Relaxed crystal structures

Pr2Ni2Pb (Cmmm), relaxed in r2SCAN:
{"group": "Cmmm", "cell": {"a": 4.116, "b": 14.553, "c": 3.836}, "sites": [["Pr", "4i", 0, 0.1377, 0], ["Ni", "4j", 0, 0.2954, 0.5], ["Pb", "2c", 0.5, 0, 0.5]]}

MgNiSi (P4/nmm), relaxed in r2SCAN:
{"group": "P4/nmm", "origin": 2, "cell": {"a": 3.854, "c": 6.007}, "sites": [["Ni", "2a", 0.75, 0.25, 0], ["Si", "2c", 0.25, 0.25, 0.2125], ["Mg", "2c", 0.25, 0.25, 0.6728]]}

NiZnSi (P4/nmm), relaxed in r2SCAN:
{"group": "P4/nmm", "origin": 2, "cell": {"a": 3.765, "c": 5.578}, "sites": [["Ni", "2a", 0.75, 0.25, 0], ["Si", "2c", 0.25, 0.25, 0.2498], ["Zn", "2c", 0.25, 0.25, 0.6873]]}

NiZr2Te2 (R-3m), relaxed in r2SCAN:
{"group": "R-3m", "cell": {"a": 3.838, "c": 29.859}, "sites": [["Ni", "3a", 0, 0, 0], ["Zr", "6c", 0, 0, 0.3837], ["Te", "6c", 0, 0, 0.2215]]}

Mg2Ni2Zn (I4/mmm), relaxed in r2SCAN:
{"group": "I4/mmm", "cell": {"a": 3.004, "c": 15.918}, "sites": [["Zn", "2a", 0, 0, 0], ["Ni", "4e", 0, 0, 0.4188], ["Mg", "4e", 0, 0, 0.177]]}

Y2NiAg2 (I4/mmm), relaxed in r2SCAN:
{"group": "I4/mmm", "cell": {"a": 3.525, "c": 16.443}, "sites": [["Ni", "2a", 0, 0, 0], ["Y", "4e", 0, 0, 0.4022], ["Ag", "4e", 0, 0, 0.2074]]}

LuNiAg (Cmcm), relaxed in r2SCAN:
{"group": "Cmcm", "cell": {"a": 3.551, "b": 16.208, "c": 3.746}, "sites": [["Lu", "4c", 0, 0.3997, 0.25], ["Ni", "4c", 0, 0.0414, 0.25], ["Ag", "4c", 0, 0.2076, 0.25]]}

La2NiAg2 (I4/mmm), relaxed in r2SCAN:
{"group": "I4/mmm", "cell": {"a": 3.649, "c": 17.364}, "sites": [["Ni", "2a", 0, 0, 0], ["La", "4e", 0, 0, 0.4042], ["Ag", "4e", 0, 0, 0.2144]]}

Ni2BeSi2 (P4/mmm), relaxed in r2SCAN:
{"group": "P4/mmm", "cell": {"a": 2.737, "c": 7.483}, "sites": [["Be", "1a", 0, 0, 0], ["Ni", "2h", 0.5, 0.5, 0.1753], ["Si", "2g", 0, 0, 0.3435]]}

Y2Mg2Ni (I4/mmm), relaxed in LDA:
{"group": "I4/mmm", "cell": {"a": 3.339, "c": 19.626}, "sites": [["Ni", "2a", 0, 0, 0], ["Y", "4e", 0, 0, 0.4197], ["Mg", "4e", 0, 0, 0.2012]]}

LiNiSi (P4/nmm), relaxed in r2SCAN:
{"group": "P4/nmm", "origin": 2, "cell": {"a": 3.861, "c": 5.834}, "sites": [["Ni", "2a", 0.75, 0.25, 0], ["Si", "2c", 0.25, 0.25, 0.1996], ["Li", "2c", 0.25, 0.25, 0.6717]]}

MgNiSi (P63mc), relaxed in r2SCAN:
{"group": "P6_3mc", "cell": {"a": 4.049, "c": 5.867}, "sites": [["Mg", "2a", 0, 0, 0], ["Ni", "2b", "1/3", "2/3", 0.2851], ["Si", "2b", "1/3", "2/3", 0.7313]]}
